Relaxed surfaces of MgSn4Te5 (I4/m)

Miller indices refer to the conventional cell with roughly a = 9.8 Å, c = 6.2 Å. A slab's termination, or an adsorbate's site, needn't be the most stable one. Unless it was free, the lattice is the bulk crystal's, which may come from another functional.

A (001) slab (4 Mg, 16 Sn and 20 Te atoms), relaxed in r2SCAN+rVV10:
40
Lattice="9.8865 0 0 0 9.8865 0 0 0 23.7535" pbc="T T F"
Te 0 0 7.177
Te 3.998 2.181 7.154
Te 7.706 3.998 7.154
Te 2.181 5.889 7.154
Te 5.889 7.706 7.154
Sn 6.954 1.018 7.294
Sn 1.018 2.932 7.294
Sn 8.869 6.954 7.294
Sn 2.932 8.869 7.294
Mg 4.943 4.943 7.616
Mg 0 0 10.092
Sn 3.955 2 10.122
Sn 7.887 3.955 10.122
Sn 2 5.931 10.122
Sn 5.931 7.887 10.122
Te 7.032 0.944 10.231
Te 0.944 2.855 10.231
Te 8.943 7.032 10.231
Te 2.855 8.943 10.231
Te 4.943 4.943 10.511
Te 0 0 13.242
Te 3.999 2.088 13.523
Te 7.798 3.999 13.523
Te 2.088 5.887 13.523
Te 5.887 7.798 13.523
Sn 6.943 0.988 13.632
Sn 0.988 2.944 13.632
Sn 8.899 6.943 13.632
Sn 2.944 8.899 13.632
Mg 4.943 4.943 13.662
Mg 0 0 16.137
Sn 3.925 2.011 16.46
Sn 7.876 3.925 16.46
Sn 2.011 5.961 16.46
Sn 5.961 7.876 16.46
Te 7.124 0.946 16.599
Te 0.946 2.763 16.599
Te 4.943 4.943 16.576
Te 8.941 7.124 16.599
Te 2.763 8.941 16.599

A (310) slab (4 Mg, 16 Sn and 20 Te atoms), relaxed in r2SCAN+rVV10:
40
Lattice="6.289 0 0 3.1445 15.6319 0 0 0 23.9563" pbc="T T F"
Te 6.288 0.251 7.122
Te 3.136 3.125 7.305
Te 6.295 6.008 7.327
Te 3.146 9.362 7.259
Te 6.295 12.493 7.314
Sn 3.147 0.025 7.369
Sn 6.294 9.474 7.429
Sn 3.153 12.453 7.357
Sn 3.138 6.175 7.57
Mg 6.42 3.111 7.664
Sn 6.282 0.014 10.094
Sn 3.146 9.419 10.228
Mg 6.282 12.5 10.184
Sn 3.153 3.102 10.294
Sn 6.286 6.166 10.28
Te 3.151 12.536 10.29
Te 6.287 15.494 10.302
Te 6.286 9.531 10.358
Te 6.289 3.117 10.494
Te 3.145 6.251 10.547
Te 6.288 12.508 13.409
Te 6.289 0.009 13.463
Te 3.148 9.227 13.599
Sn 3.136 0.024 13.663
Te 3.146 3.264 13.655
Te 6.283 6.222 13.666
Sn 6.288 9.34 13.728
Sn 3.148 12.592 13.676
Mg 3.151 6.258 13.772
Sn 6.296 3.112 13.863
Mg 6.158 0.015 16.292
Sn 6.296 12.583 16.386
Sn 3.14 9.284 16.527
Sn 3.142 3.102 16.587
Te 3.138 6.266 16.642
Sn 6.281 6.305 16.599
Te 3.138 12.75 16.629
Te 3.153 0.001 16.651
Te 6.287 9.397 16.698
Te 6.29 2.876 16.835

A (112) slab (4 Mg, 16 Sn and 20 Te atoms), relaxed in r2SCAN+rVV10:
40
Lattice="7.6655 0 0 0 13.9816 0 0 0 26.3706" pbc="T T F"
Sn 3.856 1.3 7.501
Te 5.107 12.683 7.888
Te 6.399 2.531 8.348
Sn 6.424 9.736 8.554
Te 7.544 6.975 8.937
Mg 7.322 13.954 9.263
Te 1.11 11.376 9.353
Sn 1.225 4.208 9.55
Sn 2.361 8.26 9.932
Te 2.376 1.309 10.059
Te 3.916 5.618 10.486
Sn 3.848 12.545 10.563
Sn 5.145 2.786 11.025
Te 5.166 9.713 11.193
Mg 6.422 6.982 11.597
Te 6.265 13.979 11.966
Te 7.637 4.273 12.195
Sn 0.018 11.179 12.172
Te 1.234 8.329 12.656
Sn 1.142 1.376 13.183
Sn 2.654 5.615 13.188
Te 2.562 12.643 13.715
Te 3.824 2.717 14.176
Sn 3.778 9.794 14.199
Te 5.196 6.994 14.405
Mg 5.039 0.009 14.774
Te 6.295 11.26 15.177
Sn 6.316 4.205 15.346
Sn 7.613 8.428 15.808
Te 7.545 1.373 15.884
Te 1.419 5.681 16.312
Sn 1.435 12.712 16.438
Sn 2.571 2.782 16.821
Te 2.686 9.597 17.018
Mg 4.139 7.018 17.108
Te 3.917 0.016 17.433
Sn 5.037 11.236 17.817
Te 5.062 4.46 18.023
Te 6.354 8.289 18.482
Sn 7.605 5.691 18.869

A (110) slab (2 Mg, 8 Sn and 10 Te atoms), relaxed in r2SCAN+rVV10:
20
Lattice="6.289 0 0 3.1445 6.9908 0 0 0 26.8886" pbc="T T F"
Te 3.144 1.131 7.373
Sn 6.289 1.391 7.431
Sn 3.144 3.817 8.508
Te 6.289 4.121 8.537
Te 3.144 6.935 9.98
Mg 6.289 6.972 9.974
Sn 6.289 2.764 11.247
Te 3.144 2.705 11.275
Te 6.289 5.649 12.629
Sn 3.144 5.657 12.809
Sn 3.144 1.334 14.079
Te 6.289 1.342 14.26
Sn 6.289 4.227 15.642
Te 3.144 4.286 15.613
Mg 6.289 0.019 16.915
Te 3.144 0.056 16.908
Te 6.289 2.87 18.351
Sn 3.144 3.174 18.38
Sn 6.289 5.6 19.458
Te 3.144 5.86 19.516
